Relaxed structures: amorphous Co49Fe33Nb18

A learned potential made each cell by melting and quenching, and DFT then relaxed it at 0 K.

A cell of the glass, with its volume free (Co48Fe32Nb18), relaxed in r2SCAN:
98
Lattice="10.7192 0 0 0 10.7192 0 0 0 10.7192" pbc="T T T"
Co 0.121 5.295 0.064
Nb 5.482 5.357 0.09
Fe 3.469 7.637 0.057
Co 2.54 5.508 0.209
Fe 7.445 9.561 0.222
Co 1.63 3.308 0.251
Co 9.647 7.237 0.484
Co 9.038 1.058 0.811
Nb 10.382 9.738 0.876
Fe 1.259 7.485 1.331
Co 5.686 7.626 1.289
Fe 6.834 0.955 1.395
Nb 9.969 3.195 1.369
Co 6.936 3.527 1.362
Co 7.578 5.872 1.571
Nb 3.754 3.489 1.711
Nb 2.006 0.93 1.879
Co 8.043 8.166 1.908
Fe 3.467 9.017 1.882
Co 4.589 0.913 1.97
Co 3.591 6.357 2.175
Fe 1.541 5.158 2.311
Fe 6.032 9.6 2.497
Nb 9.947 5.922 2.713
Co 1.371 9.498 2.794
Co 1.367 3.007 2.91
Co 5.557 5.369 2.933
Co 8.378 10.305 2.934
Co 10.457 0.873 3.1
Co 8.174 1.955 3.05
Co 10.013 8.37 3.078
Fe 7.83 4.369 3.346
Fe 5.8 2.972 3.458
Co 4.726 7.875 3.556
Co 4.01 10.112 3.816
Co 9.89 3.264 3.943
Nb 7.236 7.135 3.922
Fe 3.653 1.777 3.985
Nb 1.902 7.453 4.092
Fe 6.352 0.667 4.182
Nb 3.344 4.325 4.442
Fe 0.702 4.977 4.754
Fe 10.438 9.66 4.902
Co 1.03 2.245 4.978
Nb 1.941 10.685 5.059
Co 9.229 0.983 5.186
Co 8.952 5.088 5.245
Co 4.341 6.443 5.159
Fe 10.067 7.168 5.159
Co 8.209 9.193 5.333
Fe 7.728 2.775 5.372
Fe 5.847 8.945 5.448
Nb 6.283 4.953 5.65
Fe 5.382 2.52 5.809
Co 4.526 0.3 5.91
Co 3.533 8.739 5.953
Co 3.002 2.103 6.301
Co 9.984 3.237 6.307
Fe 6.982 0.318 6.543
Co 7.972 6.779 6.491
Fe 1.46 3.832 6.725
Fe 2.362 6.391 6.651
Fe 1.27 8.614 6.672
Nb 4.009 4.347 7.23
Fe 10.62 5.693 7.158
Co 5.034 7.228 7.156
Co 9.841 8.168 7.232
Fe 0.395 1.258 7.253
Co 9.251 10.394 7.268
Co 8.369 1.974 7.555
Fe 8.319 4.437 7.633
Co 5.121 9.71 7.793
Nb 2.758 0.064 8.045
Nb 7.292 8.646 7.966
Nb 5.116 1.632 8.249
Co 6.623 6.028 8.387
Co 3.159 8.4 8.43
Fe 2.253 2.531 8.548
Co 6.247 3.795 8.611
Co 0.579 9.806 8.694
Co 1.701 4.85 8.841
Co 9.102 6.47 8.787
Fe 3.71 6.174 8.901
Nb 10.361 3.313 9.045
Co 7.178 0.268 9.112
Co 9.545 0.7 9.334
Nb 0.958 7.332 9.305
Co 5.396 7.84 9.492
Fe 9.246 8.931 9.453
Co 3.832 3.798 9.744
Fe 7.823 2.496 9.877
Co 0.946 1.095 10.103
Fe 8.352 4.868 10.331
Co 7.475 7.231 10.338
Fe 3.276 1.482 10.437
Nb 4.838 10.127 10.404
Fe 2.108 9.7 10.591
Fe 5.515 2.332 10.696

A cell of the glass, with its volume free (Co50Fe34Nb18), relaxed in r2SCAN:
102
Lattice="10.8527 0 0 0 10.8527 0 0 0 10.8527" pbc="T T T"
Co 4.928 9.239 0.143
Fe 4.52 0.822 0.226
Co 8.354 0.328 0.295
Nb 3.763 3.371 0.257
Nb 5.53 6.761 0.327
Fe 6.658 2.271 0.395
Fe 0.957 3.076 0.382
Co 9.28 2.6 0.549
Co 9.568 9.257 0.536
Co 1.649 5.272 0.638
Nb 2.616 7.808 0.712
Fe 7.818 4.55 0.941
Co 0.121 7.183 0.949
Fe 2.313 1.219 1.32
Co 1.01 9.819 1.35
Nb 8.492 6.979 1.533
Fe 6.457 0.115 1.596
Co 3.727 5.695 1.849
Fe 5.569 4.182 1.893
Co 3.799 10.23 1.935
Fe 10.397 4.705 2.015
Fe 6.319 8.7 2.124
Co 9.36 0.166 2.337
Fe 4.9 1.861 2.517
Fe 0.065 2.144 2.456
Nb 2.34 3.682 2.712
Co 4.19 7.874 2.704
Fe 10.355 8.754 2.745
Nb 7.828 2.386 2.761
Co 6.219 6.317 2.795
Nb 1.492 6.531 3.104
Co 2.28 9.265 3.316
Fe 8.225 5.013 3.39
Fe 0.615 0.074 3.639
Co 2.769 1.044 3.583
Fe 7.943 8.334 3.829
Fe 7.336 10.739 3.843
Fe 9.853 6.711 3.971
Co 6.064 3.957 4.073
Co 4.367 5.715 4.246
Co 9.626 1.657 4.414
Nb 4.761 10.526 4.352
Nb 10.623 4.07 4.46
Co 5.642 8.205 4.493
Fe 4.018 2.866 4.668
Co 9.427 9.924 4.703
Co 0.591 8.666 4.92
Co 2.368 4.823 5.005
Co 6.12 1.717 5.086
Fe 1.473 2.256 5.051
Nb 3.112 7.732 5.15
Nb 7.048 6.22 5.301
Fe 7.931 3.466 5.412
Fe 2.276 10.344 5.627
Co 0.68 6.441 5.693
Co 9.137 7.947 5.933
Co 0.177 0.543 5.959
Fe 9.288 5.464 6.147
Co 7.004 9.031 6.206
Nb 8.314 0.674 6.325
Fe 5.155 4.372 6.284
Co 5.184 7.154 6.619
Co 4.314 9.457 6.749
Co 2.788 3.393 6.8
Nb 4.065 1.332 6.899
Co 9.7 2.834 6.869
Co 10.61 9.466 7.032
Co 0.598 4.459 7.083
Co 1.745 8.256 7.184
Fe 6.696 2.599 7.333
Nb 2.873 5.846 7.359
Co 6.272 0.074 7.528
Fe 1.152 2.034 7.544
Co 7.174 4.838 7.586
Co 10.488 7.165 7.676
Co 7.882 7.11 7.77
Co 2.002 10.612 8
Co 10.325 0.585 8.243
Co 9.509 5.16 8.401
Fe 4.293 3.815 8.506
Nb 8.618 9.492 8.55
Fe 5.372 6.074 8.562
Fe 6.079 8.504 8.631
Nb 3.492 8.156 8.937
Co 4.307 10.562 8.897
Fe 8.221 1.37 9.025
Fe 5.481 1.904 9.195
Fe 10.368 2.998 9.199
Co 1.781 4.003 9.19
Fe 1.053 6.341 9.432
Fe 2.675 1.705 9.467
Co 8.002 3.607 9.469
Nb 0.641 8.95 9.556
Fe 9.461 7.303 9.836
Co 7.59 6.041 9.856
Co 6.479 10.713 9.889
Co 3.474 5.705 10.046
Co 5.904 4.314 10.145
Co 2.62 10.304 10.499
Nb 0.033 0.701 10.613
Co 9.999 5.028 10.645
Co 7.38 8.682 10.764

A cell of the glass, with its volume free (Co48Fe32Nb18), relaxed in r2SCAN:
98
Lattice="10.7065 0 0 0 10.7065 0 0 0 10.7065" pbc="T T T"
Co 3.744 7.639 0.107
Fe 9.83 1.506 0.226
Fe 3.261 2.156 0.219
Fe 4.177 4.987 0.181
Nb 1.683 5.766 0.208
Fe 4.959 9.765 0.174
Fe 2.641 10.168 0.338
Co 5.745 1.183 0.496
Nb 9.08 4.125 0.492
Co 0.015 9.773 0.494
Co 6.521 4.714 0.69
Fe 10.215 6.991 0.823
Co 8.376 8.561 1.326
Co 1.309 1.276 1.368
Co 1.623 8.244 1.476
Co 5.126 3.087 1.602
Nb 5.901 7.33 1.591
Co 7.787 1.808 1.666
Co 9.287 0.021 2.04
Fe 6.531 10.082 1.989
Co 10.681 4.668 2.073
Nb 2.401 3.746 2.168
Fe 3.29 6.619 2.179
Co 8.509 6.171 2.326
Co 3.854 9.025 2.297
Nb 3.763 0.845 2.437
Nb 10.252 2.376 2.761
Fe 7.287 3.799 2.842
Fe 5.066 5.224 2.767
Co 0.944 6.396 2.917
Fe 1.429 10.213 2.871
Nb 10.138 8.542 3.137
Co 6.052 1.649 3.303
Fe 7.454 8.211 3.623
Fe 4.226 3.34 3.86
Co 2.256 8.098 3.871
Co 7.867 10.616 3.889
Co 9.316 4.476 4.008
Co 5.401 10.161 4.014
Fe 6.939 5.797 4.123
Co 3.03 5.679 4.325
Co 10.196 0.402 4.392
Nb 1.793 1.696 4.527
Co 8.077 2.223 4.477
Fe 1.087 4.333 4.495
Nb 4.866 7.735 4.454
Co 9.263 6.614 4.7
Co 3.178 10.018 4.784
Co 4.336 1.381 5.091
Fe 0.884 6.766 5.228
Co 6.097 3.38 5.354
Co 9.023 8.959 5.422
Fe 10.058 2.775 5.543
Co 5.022 5.505 5.52
Nb 0.833 9.437 5.627
Co 6.662 9.343 5.742
Fe 6.425 0.959 5.756
Co 3.541 3.486 6.04
Co 7.242 7.132 5.987
Nb 8.767 0.533 6.443
Fe 3.089 7.734 6.437
Nb 8.105 4.701 6.506
Co 10.526 5.082 6.52
Co 2.46 5.378 6.663
Co 1.294 3.173 6.8
Fe 4.642 10.104 6.767
Co 0.412 1.011 6.878
Co 2.776 1.231 6.898
Fe 9.472 7.316 7.002
Fe 4.985 2.058 7.38
Fe 5.408 7.579 7.354
Co 0.999 7.262 7.505
Co 7.304 2.5 7.572
Fe 2.329 9.824 7.74
Nb 5.285 4.764 7.798
Fe 7.677 9.153 7.762
Co 10.456 9.539 7.816
Co 7.505 6.703 8.316
Nb 9.936 3.007 8.415
Fe 1.127 5.069 8.562
Co 6.323 0.301 8.671
Nb 2.897 3.326 8.713
Co 3.3 6.351 8.69
Co 4.193 8.84 8.817
Co 9.17 0.51 8.88
Fe 9.693 5.766 9.021
Co 3.956 0.676 9.135
Fe 7.476 4.457 9.164
Nb 1.164 0.862 9.315
Nb 1.528 8.244 9.622
Nb 9.29 8.345 9.562
Fe 5.392 2.919 9.702
Co 5.575 6.492 9.708
Fe 7.657 2.132 9.938
Co 6.667 8.595 9.904
Fe 0.82 3.289 10.672
Fe 7.855 6.501 10.695
Co 7.846 10.501 10.69

A cell of the glass, with its volume free (Co50Fe34Nb18), relaxed in r2SCAN:
102
Lattice="10.843 0 0 0 10.843 0 0 0 10.843" pbc="T T T"
Co 2.243 2.17 0.118
Nb 8.363 4.535 0.306
Fe 3.503 6.375 0.323
Fe 2.785 8.913 0.259
Fe 7.61 7.176 0.42
Co 1.106 0.051 0.561
Co 10.819 4.38 0.604
Co 9.246 8.777 0.926
Co 5.757 0.928 1.029
Fe 7.996 1.734 1.06
Fe 7.278 10.045 1.1
Co 1.378 6.312 1.242
Co 5.395 7.535 1.181
Nb 10.655 2.114 1.313
Co 3.406 0.183 1.358
Fe 2.373 4.172 1.449
Co 0.67 8.59 1.45
Fe 4.137 2.511 1.558
Co 6.443 3.321 1.814
Fe 4.859 5.023 1.922
Co 9.656 6.382 2.03
Co 7.108 5.72 2.347
Fe 9.44 10.66 2.281
Co 5.26 9.612 2.371
Fe 8.883 3.903 2.69
Nb 3.042 8.384 2.737
Co 2.1 1.927 2.867
Nb 7.509 8.129 2.945
Fe 1.012 10.478 2.891
Co 3.038 5.87 3.033
Nb 0.503 4.512 3.238
Fe 8.184 1.731 3.372
Fe 10.083 8.46 3.394
Nb 5.501 1.257 3.485
Co 5.142 6.926 3.51
Co 1.014 7.028 3.472
Co 10.499 1.871 3.757
Co 3.752 3.652 3.773
Co 3.375 10.585 3.837
Fe 6.653 4.035 4.06
Co 7.339 10.472 4.093
Fe 8.91 5.944 4.216
Co 1.36 0.652 4.99
Co 1.427 3.031 5.005
Co 9.298 3.642 5.05
Nb 5.531 8.969 5.02
Co 1.232 9.129 4.966
Co 3.421 1.736 5.108
Fe 2.178 5.31 5.1
Nb 9.755 10.436 5.081
Co 3.025 7.509 5.2
Fe 6.762 6.463 5.251
Co 8.421 8.198 5.299
Fe 7.775 1.664 5.702
Co 5.328 2.896 5.722
Fe 4.658 5.373 5.73
Nb 0.03 6.966 5.67
Co 5.562 0.498 5.857
Fe 10.487 1.79 6.228
Co 7.067 4.162 6.357
Nb 3.183 10.144 6.362
Co 3.213 3.736 6.553
Co 7.562 10.187 6.594
Fe 8.773 5.72 6.821
Co 1.912 1.704 7.044
Co 4.621 7.602 6.952
Nb 0.551 4.213 7.086
Co 2.119 6.269 7.236
Co 7.063 7.975 7.221
Co 0.552 10.578 7.189
Fe 1.517 8.466 7.347
Co 9.602 8.7 7.338
Fe 9.006 3.052 7.44
Fe 4.224 1.585 7.493
Co 6.189 5.917 7.728
Fe 6.762 1.846 7.878
Fe 9.135 0.449 7.967
Fe 10.7 6.687 8.137
Nb 5.445 10.064 8.114
Co 5.219 3.625 8.219
Nb 3.836 5.66 8.61
Co 7.487 4.24 8.725
Co 2.784 3.014 8.801
Co 3.479 8.431 8.812
Fe 8.128 6.491 8.996
Nb 0.319 1.916 9.134
Co 9.922 4.534 9.084
Nb 2.631 0.057 9.204
Nb 8.1 9.074 9.379
Fe 5.685 7.653 9.521
Nb 0.162 9.489 9.489
Fe 8.692 2.334 9.701
Co 1.73 7.248 9.698
Fe 7.034 0.482 9.83
Fe 1.508 4.827 9.772
Co 4.536 1.488 9.891
Fe 6.33 2.859 10.325
Fe 5.967 5.407 10.386
Nb 10.228 6.808 10.508
Co 4.053 3.95 10.556
Co 9.436 0.223 10.699
Co 5.051 9.79 10.65
